Relaxed structures: Im-3m W(110) on I4/mmm Ba2SnO4(001)

12 cells of W(110) on 5 of Ba2SnO4(001), with [001] along [2-10]; the film is strained by +3.7% and −2.2% in the plane and −0.4% along its normal. The learned potential PET-MAD placed the film on the substrate, for up to three pairs of terminations. DFT then relaxed up to 6 Å on each side of the interface, with the rest of the substrate held and the rest of the film rigid, and the same atoms of each slab alone.

The interface (Ba30O60Sn15W72), relaxed in r2SCAN+rVV10:
177
Lattice="4.1438 8.2876 0 -8.2876 4.1438 0 0 0 44.8" pbc="T T F"
O -0.004 0.004 6.542
O -4.148 4.147 6.542
O -0.004 4.147 6.542
O -4.148 8.291 6.542
O -0.004 8.291 6.542
Ba -2.071 2.072 6.639
Ba -6.215 6.216 6.639
Ba -2.071 6.216 6.639
Ba 2.072 6.216 6.639
Ba -2.071 10.36 6.639
Sn -0.004 0.001 8.581
O -4.146 2.074 8.584
O -0.002 2.074 8.584
O -6.219 4.144 8.583
Sn -4.148 4.145 8.581
O -2.075 4.144 8.583
Sn -0.004 4.145 8.581
O 2.069 4.144 8.583
O -4.146 6.217 8.584
O -0.002 6.217 8.584
Sn -4.148 8.289 8.581
O -2.075 8.288 8.583
Sn -0.004 8.289 8.581
O 2.069 8.288 8.583
O -4.146 10.361 8.584
Ba -2.076 2.071 10.526
Ba -6.22 6.215 10.526
Ba -2.076 6.215 10.526
Ba 2.068 6.215 10.526
Ba -2.076 10.359 10.526
O -0.001 0.005 10.65
O -4.145 4.149 10.65
O -0.001 4.149 10.65
O -4.145 8.292 10.65
O -0.001 8.292 10.65
O -2.072 2.072 13.146
O -6.216 6.216 13.146
O -2.072 6.216 13.146
O 2.072 6.216 13.146
O -2.072 10.359 13.146
Ba 0 0 13.271
Ba -4.144 4.144 13.271
Ba 0 4.144 13.271
Ba -4.144 8.288 13.271
Ba 0 8.288 13.271
O -4.144 2.072 15.217
Sn -2.072 2.072 15.217
O 0 2.072 15.217
O -6.216 4.144 15.217
O -2.072 4.144 15.217
O 2.072 4.144 15.217
Sn -6.216 6.216 15.217
O -4.144 6.216 15.217
Sn -2.072 6.216 15.217
O 0 6.216 15.217
Sn 2.072 6.216 15.217
O -2.072 8.288 15.217
O 2.072 8.288 15.217
O -4.144 10.359 15.217
Sn -2.072 10.359 15.217
Ba 0 0 17.164
Ba -4.144 4.144 17.164
Ba 0 4.144 17.164
Ba -4.144 8.288 17.164
Ba 0 8.288 17.164
O -2.072 2.072 17.288
O -6.216 6.216 17.288
O -2.072 6.216 17.288
O 2.072 6.216 17.288
O -2.072 10.359 17.288
O -0.104 0.066 19.796
O -4.034 4.076 19.795
O -0.007 4.29 19.753
O 0.014 8.139 19.753
O -4.14 8.287 19.801
Ba -2.069 2.071 19.944
Ba -6.201 6.219 19.948
Ba -2.125 6.211 19.917
Ba 2.131 6.219 19.917
Ba -2.082 10.355 19.948
O -6.212 4.143 21.702
Sn 0.006 4.194 21.766
O -4.15 6.215 21.772
Sn 0.001 8.237 21.766
O -4.131 10.358 21.772
Sn 0.002 0.014 21.856
O -0.003 2.15 21.884
Sn -4.14 4.128 21.855
O 2.018 4.169 21.939
Sn -4.141 8.287 21.877
O -2.011 8.261 21.94
O 0.01 10.28 21.883
O -2.006 4.164 21.973
O 2.013 8.266 21.973
O 0.004 6.215 22.276
O -4.183 4.173 23.833
O -4.097 12.399 23.835
O -4.14 8.287 23.865
Ba -2.066 2.073 23.972
Ba -6.205 6.112 23.981
Ba -2.314 6.228 24.029
Ba 2.319 6.202 24.029
Ba -2.074 10.459 23.981
O -0.004 3.661 24.891
O 0.026 8.772 24.892
W 0.002 3.664 26.723
W 0.025 8.768 26.724
W -1.344 0.904 27.34
W -2.77 3.24 27.341
W -4.133 5.684 27.349
W -5.497 8.117 27.319
W -2.76 8.459 27.32
W -4.124 10.891 27.349
W -5.505 2.944 27.354
W -6.896 5.345 27.354
W -1.351 6.084 27.36
W 1.382 6.348 27.36
W -2.013 4.635 29.431
W -6.229 6.753 29.441
W 2.044 7.797 29.431
W -2.028 9.823 29.441
W -3.444 1.888 29.458
W -0.669 2.256 29.458
W -7.585 3.976 29.479
W -4.816 4.312 29.479
W 0.706 4.997 29.463
W -3.435 7.079 29.467
W -0.675 7.435 29.464
W -4.822 9.497 29.467
W -1.364 0.863 31.687
W -5.513 2.935 31.697
W -2.749 3.281 31.688
W 0.016 3.625 31.698
W -6.888 5.353 31.697
W -4.126 5.699 31.671
W -1.368 6.045 31.688
W 1.399 6.387 31.688
W -5.506 8.114 31.694
W -2.75 8.462 31.695
W 0.015 8.806 31.698
W -4.13 10.877 31.671
W -3.438 1.899 33.916
W -0.675 2.244 33.916
W -7.581 3.971 33.916
W -4.819 4.316 33.916
W -2.056 4.662 33.916
W 0.706 5.007 33.916
W -6.2 6.734 33.916
W -3.438 7.079 33.916
W -0.675 7.424 33.916
W 2.088 7.77 33.916
W -4.819 9.496 33.916
W -2.056 9.841 33.916
W -1.366 0.864 36.137
W -5.51 2.936 36.137
W -2.747 3.281 36.137
W 0.015 3.627 36.137
W -6.891 5.353 36.137
W -4.128 5.699 36.137
W -1.366 6.044 36.137
W 1.397 6.389 36.137
W -5.51 8.116 36.137
W -2.747 8.461 36.137
W 0.016 8.807 36.137
W -4.128 10.879 36.137
W -3.439 1.901 38.277
W -0.676 2.246 38.277
W -7.583 3.973 38.277
W -4.82 4.318 38.277
W -2.057 4.664 38.277
W 0.705 5.009 38.277
W -6.201 6.735 38.277
W -3.439 7.081 38.277
W -0.676 7.426 38.277
W 2.086 7.771 38.277
W -4.82 9.498 38.277
W -2.057 9.843 38.277

The strained slab of Im-3m W(110) alone (W72), relaxed in r2SCAN+rVV10:
72
Lattice="4.1438 8.2876 0 -8.2876 4.1438 0 0 0 24" pbc="T T F"
W -1.363 0.862 6.518
W -5.507 2.934 6.518
W -2.745 3.279 6.518
W 0.018 3.624 6.518
W -6.888 5.351 6.518
W -4.126 5.696 6.518
W -1.364 6.041 6.518
W 1.399 6.387 6.518
W -5.507 8.113 6.518
W -2.745 8.459 6.518
W 0.018 8.804 6.518
W -4.126 10.876 6.518
W -3.435 1.898 8.657
W -0.673 2.243 8.657
W -7.579 3.97 8.657
W -4.817 4.315 8.657
W -2.054 4.66 8.657
W 0.709 5.006 8.657
W -6.198 6.732 8.657
W -3.435 7.077 8.657
W -0.673 7.423 8.657
W 2.09 7.768 8.657
W -4.817 9.495 8.657
W -2.054 9.84 8.657
W -1.363 0.862 10.889
W -5.507 2.934 10.889
W -2.744 3.279 10.889
W 0.018 3.624 10.889
W -6.888 5.351 10.889
W -4.125 5.696 10.889
W -1.363 6.041 10.889
W 1.4 6.387 10.889
W -5.507 8.113 10.889
W -2.744 8.459 10.889
W 0.018 8.804 10.889
W -4.125 10.876 10.889
W -3.435 1.897 13.117
W -0.672 2.243 13.117
W -7.578 3.969 13.117
W -4.816 4.315 13.117
W -2.053 4.66 13.117
W 0.709 5.005 13.117
W -6.197 6.732 13.117
W -3.434 7.077 13.117
W -0.672 7.422 13.117
W 2.091 7.768 13.117
W -4.816 9.494 13.117
W -2.053 9.84 13.117
W -1.363 0.863 15.337
W -5.507 2.934 15.337
W -2.744 3.28 15.337
W 0.018 3.625 15.337
W -6.888 5.352 15.337
W -4.125 5.697 15.337
W -1.363 6.042 15.337
W 1.4 6.388 15.337
W -5.507 8.114 15.337
W -2.744 8.46 15.337
W 0.018 8.805 15.337
W -4.125 10.877 15.337
W -3.436 1.899 17.478
W -0.673 2.245 17.478
W -7.58 3.971 17.478
W -4.817 4.316 17.478
W -2.054 4.662 17.478
W 0.708 5.007 17.478
W -6.198 6.734 17.478
W -3.436 7.079 17.478
W -0.673 7.424 17.478
W 2.089 7.77 17.478
W -4.817 9.496 17.478
W -2.054 9.842 17.478
